Relaxed structures from a DFT study of these cases:
- WCl5 adsorbed on a full inhibitor layer of bis(dimethylamino)dimethylsilane (bound by SiMe2(NMe2)2 + H* → SiC4H12N* + C2H7N; 2.1 per nm²) on amorphous SiO2 with 4.1 OH per nm²
- the reaction O-H* + WCl5 → O-WCl4* + HCl at a full inhibitor layer of bis(dimethylamino)dimethylsilane (bound by SiMe2(NMe2)2 + H* → SiC4H12N* + C2H7N; 2.1 per nm²) on amorphous SiO2 with 4.1 OH per nm²
- the reaction O-[C4H12NSi]* + WCl5 → O-WCl4* + [C4H12NSi]Cl at a full inhibitor layer of bis(dimethylamino)dimethylsilane (bound by SiMe2(NMe2)2 + H* → SiC4H12N* + C2H7N; 2.1 per nm²) on amorphous SiO2 with 4.1 OH per nm²
- WCl5 adsorbed on a full inhibitor layer of bis(dimethylamino)dimethylsilane (bound by SiMe2(NMe2)2 + H* → SiC4H12N* + C2H7N; 2.1 per nm²), less one molecule per cell, on amorphous SiO2 with 4.1 OH per nm²
- the reaction O-H* + WCl5 → O-WCl4* + HCl at a full inhibitor layer of bis(dimethylamino)dimethylsilane (bound by SiMe2(NMe2)2 + H* → SiC4H12N* + C2H7N; 2.1 per nm²), less one molecule per cell, on amorphous SiO2 with 4.1 OH per nm²
- the reaction O-[C4H12NSi]* + WCl5 → O-WCl4* + [C4H12NSi]Cl at a full inhibitor layer of bis(dimethylamino)dimethylsilane (bound by SiMe2(NMe2)2 + H* → SiC4H12N* + C2H7N; 2.1 per nm²), less one molecule per cell, on amorphous SiO2 with 4.1 OH per nm²

They can include metastable forms and reference structures, such as a clean host or a free molecule. Learned potentials proposed many of the starting structures, and made any amorphous part.

A slab (C8Cl5H34N2O60Si31W, net moment 1 μB), relaxed in r2SCAN+rVV10 with the first 34 atoms held:
141
Lattice="12.0481 0 0 -0.1842 12.0409 0 0 0 27.5" pbc="T T F"
H 6.495 8.504 6
H 1.397 2.37 6.221
H 5.891 4.253 6.189
H 11.44 11.547 6.235
O 0.269 11.591 6.618
O 0.771 2.226 6.933
O 8.161 3.645 7.092
H 10.633 4.226 7.212
Si 6.606 3.958 7.436
Si 6.571 8.685 7.449
Si 0.771 0.764 7.654
O 7.192 10.182 7.743
H 2.94 4.14 7.884
Si 9.444 3.98 8.027
O 5.941 2.668 8.148
O 7.549 7.546 8.092
O 5.076 8.57 8.086
O 2.237 0.405 8.21
O 6.488 5.182 8.481
O 9.145 0.083 8.704
O 11.695 0.874 8.784
O 9.067 5.368 8.81
O 3.884 10.753 8.875
O 9.703 2.679 8.951
Si 7.654 6.183 8.968
Si 7.948 10.878 9
Si 3.326 0.06 9.347
Si 10.2 1.178 9.301
Si 4.285 9.267 9.312
O 8.806 9.659 9.647
O 2.968 8.441 9.835
O 6.863 11.426 10.101
O 5.329 9.28 10.562
O 2.308 11.819 10.685
Si 3.023 4.295 9.33
O 3.021 5.89 9.469
O 4.473 1.162 9.66
Si 5.367 2.511 9.663
O 4.392 3.745 9.992
O 1.814 3.584 10.144
O 7.315 6.455 10.522
Si 2.85 7.023 10.577
O 6.558 2.614 10.774
O 10.343 1.08 10.899
Si 9.184 9.485 11.225
O 1.402 6.789 11.274
O 11.738 3.262 11.529
O 10.647 10.045 11.538
O 4.13 7.036 11.587
Si 1.308 3.308 11.66
O 9.013 7.968 11.729
Si 7.086 11.492 11.709
O 9.059 3.162 11.831
Si 10.483 2.329 11.918
Si 4.974 8.399 11.918
O 7.975 0.852 12.038
Si 7.599 2.415 11.998
Si 7.669 7.089 11.96
Si 1.998 0.282 12.138
O 8.131 10.339 12.111
O 1.96 1.918 12.216
O 0.313 11.812 12.371
O 6.412 7.97 12.511
O 1.705 4.574 12.625
Si 1.169 6.117 12.739
O 5.841 11.373 12.733
O 4.006 9.269 12.866
Si 11.394 10.624 12.853
O 7.972 5.969 13.06
O 11.712 6.111 13.349
O 2.742 11.611 13.261
O 10.758 1.827 13.407
O 0.207 9.361 13.385
O 7.054 2.777 13.473
H 9.299 3.873 13.573
O 1.935 7.179 13.717
O 10.346 11.28 13.925
Si 3.368 10.279 13.955
Si 1.136 8.464 14.369
H 7.962 10.372 14.421
Si 5.94 11.343 14.39
Si 10.306 0.759 14.545
O 9.287 4.222 14.475
Si 8.581 5.681 14.533
O 8.746 1.096 14.839
Si 7.351 1.942 14.872
Si 11.311 6.451 14.918
O 9.726 6.774 14.928
O 2.289 9.476 14.867
O 7.12 10.356 14.889
O 4.542 10.751 14.948
O 6.213 0.795 14.963
H 4.734 6.733 15.139
H 1.508 2.846 15.159
H 5.719 8.199 15.162
H 2.532 4.258 15.438
O 0.102 7.773 15.414
O 7.446 5.654 15.665
O 11.231 0.88 15.841
C 5.258 7.436 15.792
C 1.909 3.508 15.932
O 11.664 5.216 15.865
H 7.264 3.848 16.037
O 7.17 2.889 16.151
H 11.325 1.75 16.343
H 4.522 7.932 16.43
H 2.566 2.916 16.574
Si 6.593 6.603 16.769
H 8.075 8.561 16.818
Cl 1.885 11.921 16.764
H 9.694 3.936 16.933
Si 0.528 4.303 16.875
H 4.026 5.449 17.083
H 4.836 3.879 17.275
N 11.515 3.03 17.464
C 7.833 7.762 17.522
C 4.681 4.866 17.731
C 10.125 3.386 17.766
H 8.766 7.253 17.772
H 9.533 2.478 17.906
H 1.709 6.219 17.886
N 5.929 5.571 17.955
Cl 5.451 10.475 18.067
Cl 2.55 9.088 18.213
C 1.098 5.395 18.263
W 3.366 11.257 18.28
Cl 4.402 1.365 18.423
H 1.118 2.094 18.4
H 7.441 8.221 18.431
H 11.616 1.285 18.646
C 0.053 2.262 18.571
H 7.032 3.894 18.654
H 10.043 3.989 18.682
H 4.161 4.716 18.684
H 0.243 5.838 18.781
C 6.766 4.919 18.947
H 1.694 4.852 18.999
H 7.688 5.483 19.1
H 11.986 2.78 19.531
H 6.243 4.866 19.909
Cl 2.612 11.444 20.38

A slab (C8Cl5H34N2O60Si31W, net moment 1 μB), relaxed in r2SCAN+rVV10 with the first 34 atoms held:
141
Lattice="12.0481 0 0 -0.1842 12.0409 0 0 0 27.5" pbc="T T F"
H 6.495 8.504 6
H 1.397 2.37 6.221
H 5.891 4.253 6.189
H 11.44 11.547 6.235
O 0.269 11.591 6.618
O 0.771 2.226 6.933
O 8.161 3.645 7.092
H 10.633 4.226 7.212
Si 6.606 3.958 7.436
Si 6.571 8.685 7.449
Si 0.771 0.764 7.654
O 7.192 10.182 7.743
H 2.94 4.14 7.884
Si 9.444 3.98 8.027
O 5.941 2.668 8.148
O 7.549 7.546 8.092
O 5.076 8.57 8.086
O 2.237 0.405 8.21
O 6.488 5.182 8.481
O 9.145 0.083 8.704
O 11.695 0.874 8.784
O 9.067 5.368 8.81
O 3.884 10.753 8.875
O 9.703 2.679 8.951
Si 7.654 6.183 8.968
Si 7.948 10.878 9
Si 3.326 0.06 9.347
Si 10.2 1.178 9.301
Si 4.285 9.267 9.312
O 8.806 9.659 9.647
O 2.968 8.441 9.835
O 6.863 11.426 10.101
O 5.329 9.28 10.562
O 2.308 11.819 10.685
Si 3.023 4.296 9.331
O 3.02 5.891 9.47
O 4.473 1.163 9.661
Si 5.366 2.512 9.662
O 4.392 3.746 9.992
O 1.815 3.587 10.149
O 7.315 6.457 10.522
Si 2.851 7.023 10.578
O 6.56 2.619 10.768
O 10.343 1.078 10.899
Si 9.188 9.485 11.223
O 1.405 6.79 11.28
O 11.742 3.261 11.535
O 10.655 10.039 11.53
O 4.13 7.037 11.589
Si 1.312 3.309 11.666
O 9.012 7.97 11.731
Si 7.09 11.491 11.707
O 9.064 3.162 11.83
Si 10.487 2.326 11.918
Si 4.97 8.403 11.921
O 7.973 0.855 12.034
Si 7.602 2.418 11.99
Si 7.667 7.092 11.961
Si 2.001 0.281 12.141
O 8.141 10.344 12.11
O 1.966 1.918 12.219
O 0.315 11.814 12.366
O 6.41 7.972 12.513
O 1.708 4.575 12.633
Si 1.173 6.12 12.745
O 5.845 11.363 12.728
Si 11.4 10.622 12.845
O 3.994 9.265 12.87
O 7.975 5.972 13.06
O 2.74 11.61 13.268
O 10.759 1.819 13.405
O 11.715 6.114 13.354
O 0.217 9.363 13.377
O 7.054 2.782 13.465
H 9.31 3.867 13.563
O 1.937 7.184 13.723
O 10.348 11.271 13.916
Si 3.367 10.28 13.968
Si 1.137 8.47 14.372
H 7.965 10.359 14.397
Si 5.944 11.332 14.385
Si 10.302 0.747 14.537
O 9.3 4.216 14.465
Si 8.588 5.672 14.528
O 8.741 1.087 14.822
O 6.209 0.792 14.949
Si 7.35 1.936 14.855
Si 11.317 6.451 14.923
O 9.729 6.763 14.94
O 2.282 9.487 14.888
O 7.133 10.356 14.882
O 4.554 10.739 14.945
H 4.712 6.488 15.048
H 5.531 8.051 15.11
H 1.412 2.69 15.221
H 2.465 4.093 15.433
O 0.1 7.78 15.414
O 7.45 5.626 15.656
C 5.137 7.236 15.722
O 11.211 0.871 15.844
O 11.687 5.221 15.87
C 1.829 3.378 15.961
H 7.275 3.834 16.038
O 7.169 2.874 16.143
H 11.24 1.748 16.341
H 4.335 7.648 16.337
H 2.472 2.804 16.633
Si 6.532 6.544 16.729
H 7.852 8.609 16.718
Si 0.48 4.248 16.884
H 9.646 4.138 17
H 4.099 5.145 17.019
C 7.684 7.81 17.443
Cl 2.292 11.739 17.369
N 11.383 3.043 17.456
H 4.919 3.681 17.594
H 8.656 7.379 17.689
C 10.034 3.501 17.791
C 4.721 4.74 17.817
H 9.363 2.642 17.883
N 5.947 5.498 17.946
H 1.761 6.087 17.918
Cl 4.765 9.834 18.219
H 0.877 1.866 18.287
C 1.104 5.295 18.285
H 7.268 8.262 18.345
Cl 6.116 0.797 18.365
C 11.915 2.194 18.529
H 11.293 1.301 18.637
H 10.011 4.052 18.742
H 4.146 4.78 18.748
H 7.087 3.954 18.836
H 0.275 5.774 18.811
W 3.97 11.908 18.827
H 1.669 4.704 19.01
C 6.794 5 19.011
H 7.701 5.6 19.096
Cl 3.343 1.934 19.526
H 11.941 2.716 19.494
H 6.27 5.042 19.973
Cl 3.561 11.117 20.886

A slab (C8H34N2O60Si31), relaxed in r2SCAN+rVV10 with the first 34 atoms held:
135
Lattice="12.0481 0 0 -0.1842 12.0409 0 0 0 27.5" pbc="T T F"
H 6.495 8.504 6
H 1.397 2.37 6.221
H 5.891 4.253 6.189
H 11.44 11.547 6.235
O 0.269 11.591 6.618
O 0.771 2.226 6.933
O 8.161 3.645 7.092
H 10.633 4.226 7.212
Si 6.606 3.958 7.436
Si 6.571 8.685 7.449
Si 0.771 0.764 7.654
O 7.192 10.182 7.743
H 2.94 4.14 7.884
Si 9.444 3.98 8.027
O 5.941 2.668 8.148
O 7.549 7.546 8.092
O 5.076 8.57 8.086
O 2.237 0.405 8.21
O 6.488 5.182 8.481
O 9.145 0.083 8.704
O 11.695 0.874 8.784
O 9.067 5.368 8.81
O 3.884 10.753 8.875
O 9.703 2.679 8.951
Si 7.654 6.183 8.968
Si 7.948 10.878 9
Si 3.326 0.06 9.347
Si 10.2 1.178 9.301
Si 4.285 9.267 9.312
O 8.806 9.659 9.647
O 2.968 8.441 9.835
O 6.863 11.426 10.101
O 5.329 9.28 10.562
O 2.308 11.819 10.685
Si 3.023 4.295 9.33
O 3.017 5.889 9.471
O 4.473 1.163 9.661
Si 5.367 2.512 9.664
O 4.392 3.746 9.992
O 1.814 3.583 10.145
O 7.315 6.456 10.523
Si 2.85 7.024 10.577
O 6.557 2.618 10.776
O 10.341 1.078 10.899
Si 9.188 9.483 11.222
O 1.402 6.797 11.277
O 11.738 3.261 11.529
O 10.657 10.036 11.523
O 4.129 7.036 11.588
Si 1.308 3.308 11.66
O 9.01 7.969 11.732
Si 7.088 11.489 11.708
O 9.06 3.161 11.835
Si 10.484 2.326 11.917
Si 4.968 8.403 11.92
O 7.972 0.852 12.036
Si 7.599 2.415 11.998
Si 7.665 7.091 11.962
Si 2.003 0.281 12.141
O 8.141 10.343 12.11
O 1.962 1.919 12.219
O 0.317 11.812 12.362
O 6.406 7.97 12.516
O 1.699 4.579 12.624
Si 1.166 6.123 12.739
O 5.844 11.358 12.729
Si 11.403 10.618 12.836
O 3.99 9.262 12.87
O 7.973 5.972 13.063
O 11.706 6.121 13.344
O 2.744 11.611 13.267
O 10.764 1.819 13.403
O 0.222 9.358 13.365
O 7.059 2.773 13.477
H 9.302 3.864 13.581
O 1.933 7.179 13.725
O 10.349 11.264 13.906
Si 3.367 10.28 13.97
Si 1.137 8.471 14.368
H 7.956 10.331 14.366
Si 5.947 11.321 14.388
Si 10.313 0.739 14.531
O 9.294 4.221 14.479
Si 8.579 5.676 14.534
O 8.755 1.079 14.825
Si 7.361 1.922 14.866
Si 11.311 6.457 14.914
O 9.724 6.765 14.945
O 2.279 9.488 14.887
O 7.136 10.339 14.872
O 4.557 10.727 14.948
O 6.222 0.777 14.956
H 1.501 2.831 15.067
H 5.451 7.961 15.159
H 2.537 4.236 15.329
H 4.563 6.441 15.251
O 0.095 7.785 15.409
O 7.436 5.639 15.656
O 11.237 0.852 15.827
C 1.923 3.486 15.834
C 5.08 7.197 15.847
O 11.69 5.224 15.856
H 7.29 3.819 16.043
O 7.193 2.86 16.155
H 11.334 1.732 16.3
H 2.592 2.885 16.454
H 4.354 7.678 16.506
H 7.844 8.57 16.684
Si 0.573 4.284 16.819
Si 6.529 6.508 16.775
H 9.755 4.019 17.034
H 4.139 5.035 17.172
N 11.564 3.019 17.422
C 7.646 7.822 17.456
H 5.063 3.583 17.601
C 10.203 3.399 17.808
H 1.825 6.166 17.811
H 8.61 7.425 17.782
H 9.585 2.502 17.912
C 4.831 4.614 17.901
N 6.026 5.43 18.001
H 1.141 1.888 18.157
C 1.206 5.354 18.201
H 7.181 8.332 18.301
C 0.128 2.17 18.45
H 11.598 1.25 18.56
H 0.375 5.808 18.746
H 7.285 3.9 18.756
H 10.179 3.941 18.764
H 4.316 4.578 18.869
H 1.811 4.791 18.915
C 6.957 4.922 18.991
H 7.84 5.559 19.052
H 0.172 2.67 19.427
H 6.49 4.903 19.984

A slab (C8Cl5H34N2O60Si31W, net moment 1 μB), relaxed in r2SCAN+rVV10 with the first 34 atoms held:
141
Lattice="12.0481 0 0 -0.1842 12.0409 0 0 0 27.5" pbc="T T F"
H 6.495 8.504 6
H 1.397 2.37 6.221
H 5.891 4.253 6.189
H 11.44 11.547 6.235
O 0.269 11.591 6.618
O 0.771 2.226 6.933
O 8.161 3.645 7.092
H 10.633 4.226 7.212
Si 6.606 3.958 7.436
Si 6.571 8.685 7.449
Si 0.771 0.764 7.654
O 7.192 10.182 7.743
H 2.94 4.14 7.884
Si 9.444 3.98 8.027
O 5.941 2.668 8.148
O 7.549 7.546 8.092
O 5.076 8.57 8.086
O 2.237 0.405 8.21
O 6.488 5.182 8.481
O 9.145 0.083 8.704
O 11.695 0.874 8.784
O 9.067 5.368 8.81
O 3.884 10.753 8.875
O 9.703 2.679 8.951
Si 7.654 6.183 8.968
Si 7.948 10.878 9
Si 3.326 0.06 9.347
Si 10.2 1.178 9.301
Si 4.285 9.267 9.312
O 8.806 9.659 9.647
O 2.968 8.441 9.835
O 6.863 11.426 10.101
O 5.329 9.28 10.562
O 2.308 11.819 10.685
Si 3.013 4.298 9.329
O 3.046 5.895 9.444
O 4.472 1.16 9.66
Si 5.363 2.512 9.665
O 4.371 3.733 9.993
O 1.788 3.635 10.167
O 7.296 6.469 10.512
Si 2.867 7.017 10.558
O 6.531 2.631 10.793
O 10.347 1.09 10.907
O 1.417 6.789 11.242
Si 9.179 9.464 11.216
O 10.676 9.988 11.442
O 11.724 3.256 11.583
O 4.136 7.03 11.58
Si 1.288 3.329 11.679
O 9 7.954 11.744
Si 7.093 11.481 11.718
O 9.043 3.153 11.777
Si 10.449 2.339 11.948
Si 4.975 8.395 11.916
O 7.946 0.859 12.037
Si 7.601 2.431 11.997
Si 7.66 7.063 11.962
Si 1.992 0.313 12.116
O 8.165 10.351 12.096
O 1.979 1.946 12.215
O 0.291 11.867 12.275
O 6.401 7.946 12.525
O 1.646 4.596 12.661
Si 1.133 6.146 12.7
Si 11.44 10.615 12.708
O 5.854 11.331 12.755
O 3.973 9.248 12.862
O 7.945 5.883 13.008
O 11.642 6.266 13.207
O 0.344 9.41 13.215
O 2.688 11.608 13.258
O 10.747 1.795 13.449
O 7.081 2.78 13.493
H 4.95 5.478 13.63
O 1.917 7.175 13.711
O 10.392 11.219 13.798
Si 3.359 10.293 13.93
Si 1.124 8.487 14.284
Si 10.238 0.631 14.442
Si 5.927 11.336 14.42
H 4.883 3.944 14.488
O 9.344 4.183 14.478
Si 8.546 5.604 14.485
C 4.712 5.017 14.592
O 8.691 0.919 14.748
Si 7.374 1.892 14.848
H 3.646 5.176 14.77
Si 11.227 6.574 14.776
H 10.193 4.179 14.941
O 9.63 6.776 14.854
O 2.261 9.493 14.882
O 7.051 10.323 14.94
O 4.503 10.765 14.932
O 6.18 0.808 14.962
H 5.847 8.097 15.108
O -0.001 7.899 15.287
H 7.915 10.562 15.294
H 1.942 3.494 15.442
O 11.677 5.295 15.634
O 7.363 5.533 15.566
O 10.991 0.686 15.912
Si 5.736 5.786 15.935
H 0.557 2.551 15.991
C 5.514 7.619 16.03
H 7.494 3.737 16.111
H 1.64 10.571 16.123
O 7.382 2.776 16.181
H 4.463 7.873 16.191
C 1.32 3.263 16.313
H 2.403 6.332 16.444
Cl 9.836 9.977 16.517
H 4.265 3.444 16.69
H 6.092 8.077 16.836
Cl 1.393 11.603 16.902
Si 0.546 4.822 16.953
H 1.943 2.768 17.058
H 10.097 3.536 17.114
C 1.824 6.112 17.345
N 5.429 5.026 17.432
C 4.745 3.762 17.614
W 10.741 11.887 17.578
H 1.372 7.043 17.693
H 5.437 2.969 17.922
H 9.415 4.998 17.857
C 10.134 4.177 17.998
H 2.54 5.772 18.097
Cl 8.864 0.442 18.231
N 11.478 4.67 18.238
H 3.968 3.851 18.386
H 6.637 6.406 18.464
C 6.111 5.466 18.635
Cl 11.891 1.557 18.777
H 9.792 3.564 18.838
H 6.849 4.724 18.971
Cl 11.386 10.421 19.217
H 5.4 5.622 19.456
C 11.644 5.255 19.552
H 0.613 5.618 19.69
H 10.958 6.1 19.708
H 11.442 4.512 20.333

A slab (C8Cl4H33N2O60Si31W, net moment 1 μB), relaxed in r2SCAN+rVV10 with the first 34 atoms held:
139
Lattice="12.0481 0 0 -0.1842 12.0409 0 0 0 27.5" pbc="T T F"
H 6.495 8.504 6
H 1.397 2.37 6.221
H 5.891 4.253 6.189
H 11.44 11.547 6.235
O 0.269 11.591 6.618
O 0.771 2.226 6.933
O 8.161 3.645 7.092
H 10.633 4.226 7.212
Si 6.606 3.958 7.436
Si 6.571 8.685 7.449
Si 0.771 0.764 7.654
O 7.192 10.182 7.743
H 2.94 4.14 7.884
Si 9.444 3.98 8.027
O 5.941 2.668 8.148
O 7.549 7.546 8.092
O 5.076 8.57 8.086
O 2.237 0.405 8.21
O 6.488 5.182 8.481
O 9.145 0.083 8.704
O 11.695 0.874 8.784
O 9.067 5.368 8.81
O 3.884 10.753 8.875
O 9.703 2.679 8.951
Si 7.654 6.183 8.968
Si 7.948 10.878 9
Si 3.326 0.06 9.347
Si 10.2 1.178 9.301
Si 4.285 9.267 9.312
O 8.806 9.659 9.647
O 2.968 8.441 9.835
O 6.863 11.426 10.101
O 5.329 9.28 10.562
O 2.308 11.819 10.685
Si 3.015 4.298 9.332
O 3.033 5.894 9.461
O 4.473 1.161 9.658
Si 5.364 2.512 9.665
O 4.38 3.74 9.991
O 1.8 3.615 10.165
O 7.301 6.467 10.513
Si 2.863 7.022 10.572
O 6.536 2.618 10.791
O 10.347 1.09 10.904
Si 9.176 9.467 11.219
O 1.418 6.797 11.269
O 10.661 10.004 11.47
O 11.726 3.265 11.562
O 4.138 7.038 11.587
Si 1.293 3.319 11.678
Si 7.086 11.5 11.707
O 9.044 3.16 11.773
O 8.996 7.96 11.752
Si 10.453 2.351 11.927
Si 4.975 8.404 11.923
O 7.963 0.862 12.044
Si 7.603 2.436 12
Si 7.66 7.058 11.965
Si 1.999 0.295 12.132
O 8.144 10.348 12.109
O 1.966 1.931 12.219
O 0.297 11.844 12.313
O 6.409 7.952 12.525
O 1.652 4.586 12.659
Si 1.134 6.136 12.724
Si 11.44 10.598 12.749
O 5.836 11.361 12.72
O 4.001 9.265 12.875
O 7.951 5.884 13.013
O 11.641 6.228 13.236
O 0.318 9.38 13.252
O 2.712 11.601 13.263
O 10.761 1.784 13.414
O 7.074 2.788 13.489
H 4.915 5.526 13.658
O 1.904 7.153 13.747
O 10.367 11.195 13.843
Si 3.362 10.284 13.969
H 7.813 10.159 14.197
Si 1.139 8.487 14.33
Si 10.225 0.647 14.412
Si 5.931 11.343 14.383
H 4.859 3.994 14.525
O 9.331 4.185 14.502
Si 8.542 5.612 14.498
C 4.69 5.068 14.625
O 8.716 0.995 14.769
H 3.627 5.232 14.817
Si 11.231 6.562 14.802
O 6.19 0.805 14.946
Si 7.361 1.912 14.857
O 9.631 6.78 14.863
O 2.294 9.461 14.88
O 7.152 10.401 14.854
O 4.539 10.759 14.943
H 10.16 4.178 15
H 5.859 8.141 15.102
O -0.01 7.892 15.314
O 7.353 5.56 15.573
H 2.003 3.526 15.666
O 11.661 5.296 15.689
O 11.072 0.728 15.836
H 0.568 2.587 16.014
Si 5.732 5.838 15.954
C 5.535 7.675 16.034
H 7.453 3.756 16.12
O 7.313 2.8 16.184
H 4.491 7.947 16.204
C 1.289 3.276 16.457
H 4.233 3.524 16.739
H 2.39 6.295 16.718
H 6.128 8.132 16.828
Cl 1.375 11.688 17.019
H 10.264 3.194 17.126
Si 0.463 4.821 17.057
H 1.825 2.741 17.242
N 5.423 5.097 17.459
C 1.685 6.131 17.538
W 11.169 12.01 17.469
C 4.716 3.848 17.659
H 9.315 4.573 17.704
H 1.208 7.087 17.765
Cl 10.964 9.795 17.797
H 5.393 3.048 17.98
C 10.125 3.876 17.97
Cl 9.128 0.21 18.057
N 11.357 4.571 18.293
H 3.939 3.965 18.427
H 2.277 5.827 18.405
H 6.652 6.472 18.474
C 6.112 5.541 18.655
H 9.78 3.268 18.813
H 6.839 4.792 19
Cl 11.941 1.222 19.243
H 10.45 6.151 19.385
C 11.235 5.387 19.485
H 5.405 5.718 19.475
H 0.125 5.894 19.706
H 10.979 4.762 20.348

A slab (C8H34N2O60Si31), relaxed in r2SCAN+rVV10 with the first 34 atoms held:
135
Lattice="12.0481 0 0 -0.1842 12.0409 0 0 0 27.5" pbc="T T F"
H 6.495 8.504 6
H 1.397 2.37 6.221
H 5.891 4.253 6.189
H 11.44 11.547 6.235
O 0.269 11.591 6.618
O 0.771 2.226 6.933
O 8.161 3.645 7.092
H 10.633 4.226 7.212
Si 6.606 3.958 7.436
Si 6.571 8.685 7.449
Si 0.771 0.764 7.654
O 7.192 10.182 7.743
H 2.94 4.14 7.884
Si 9.444 3.98 8.027
O 5.941 2.668 8.148
O 7.549 7.546 8.092
O 5.076 8.57 8.086
O 2.237 0.405 8.21
O 6.488 5.182 8.481
O 9.145 0.083 8.704
O 11.695 0.874 8.784
O 9.067 5.368 8.81
O 3.884 10.753 8.875
O 9.703 2.679 8.951
Si 7.654 6.183 8.968
Si 7.948 10.878 9
Si 3.326 0.06 9.347
Si 10.2 1.178 9.301
Si 4.285 9.267 9.312
O 8.806 9.659 9.647
O 2.968 8.441 9.835
O 6.863 11.426 10.101
O 5.329 9.28 10.562
O 2.308 11.819 10.685
Si 3.018 4.295 9.33
O 3.01 5.889 9.472
O 4.473 1.164 9.662
Si 5.366 2.515 9.663
O 4.388 3.747 9.991
O 1.811 3.581 10.144
O 7.318 6.455 10.525
Si 2.847 7.024 10.578
O 6.558 2.633 10.772
O 10.342 1.076 10.899
Si 9.186 9.486 11.224
O 1.401 6.801 11.282
O 11.742 3.254 11.54
O 10.658 10.032 11.522
O 4.13 7.036 11.585
Si 1.312 3.306 11.663
O 9.007 7.972 11.737
Si 7.086 11.493 11.707
O 9.068 3.159 11.839
Si 10.489 2.318 11.924
Si 4.967 8.404 11.92
O 7.964 0.86 12.022
Si 7.601 2.423 11.992
Si 7.666 7.09 11.965
Si 2.003 0.28 12.141
O 8.143 10.351 12.109
O 1.97 1.917 12.217
O 0.315 11.814 12.357
O 6.402 7.964 12.518
O 1.703 4.579 12.622
Si 1.164 6.121 12.741
O 5.838 11.366 12.724
Si 11.412 10.611 12.831
O 3.992 9.257 12.877
O 7.967 5.972 13.07
O 11.704 6.118 13.345
O 2.737 11.604 13.268
O 10.769 1.803 13.409
O 0.239 9.355 13.352
O 7.062 2.787 13.472
H 9.306 3.863 13.571
O 1.933 7.173 13.731
H 5.008 5.639 13.8
O 10.367 11.247 13.914
Si 3.365 10.277 13.973
Si 1.136 8.466 14.37
H 7.979 10.411 14.409
Si 5.936 11.343 14.385
Si 10.297 0.719 14.526
O 9.31 4.215 14.472
Si 8.573 5.662 14.542
H 4.807 4.128 14.684
O 8.725 1.029 14.759
Si 7.362 1.911 14.846
C 4.735 5.214 14.77
O 6.184 0.81 14.938
H 0.988 2.632 14.883
Si 11.308 6.448 14.918
O 2.282 9.479 14.893
O 7.14 10.393 14.88
O 4.553 10.736 14.946
H 3.693 5.487 14.951
O 9.718 6.743 14.965
H 2.362 3.711 15.146
H 6.011 8.23 15.295
O 0.083 7.786 15.402
C 1.6 3.115 15.649
O 7.433 5.602 15.667
O 11.156 0.855 15.864
O 11.712 5.221 15.855
H 7.483 3.757 16.101
Si 5.833 5.911 16.091
H 2.11 2.324 16.204
O 7.261 2.817 16.162
C 5.679 7.747 16.215
H 11.17 1.731 16.355
H 4.639 8.035 16.391
Si 0.517 4.144 16.744
H 4.153 3.72 16.948
H 6.28 8.171 17.022
H 9.709 4.261 17.102
N 11.39 3.054 17.465
N 5.559 5.139 17.59
H 2.23 5.718 17.587
C 4.813 3.914 17.793
H 5.474 3.047 17.91
C 10.095 3.598 17.874
H 9.376 2.786 18.01
C 1.441 5.108 18.036
H 0.862 1.79 18.21
C 11.941 2.189 18.514
H 6.982 6.369 18.533
H 0.76 5.781 18.562
H 11.274 1.339 18.681
H 4.194 3.997 18.693
C 6.42 5.452 18.715
H 10.163 4.158 18.818
H 1.913 4.458 18.775
H 7.144 4.646 18.905
H 0.016 2.723 19.465
H 5.833 5.594 19.631
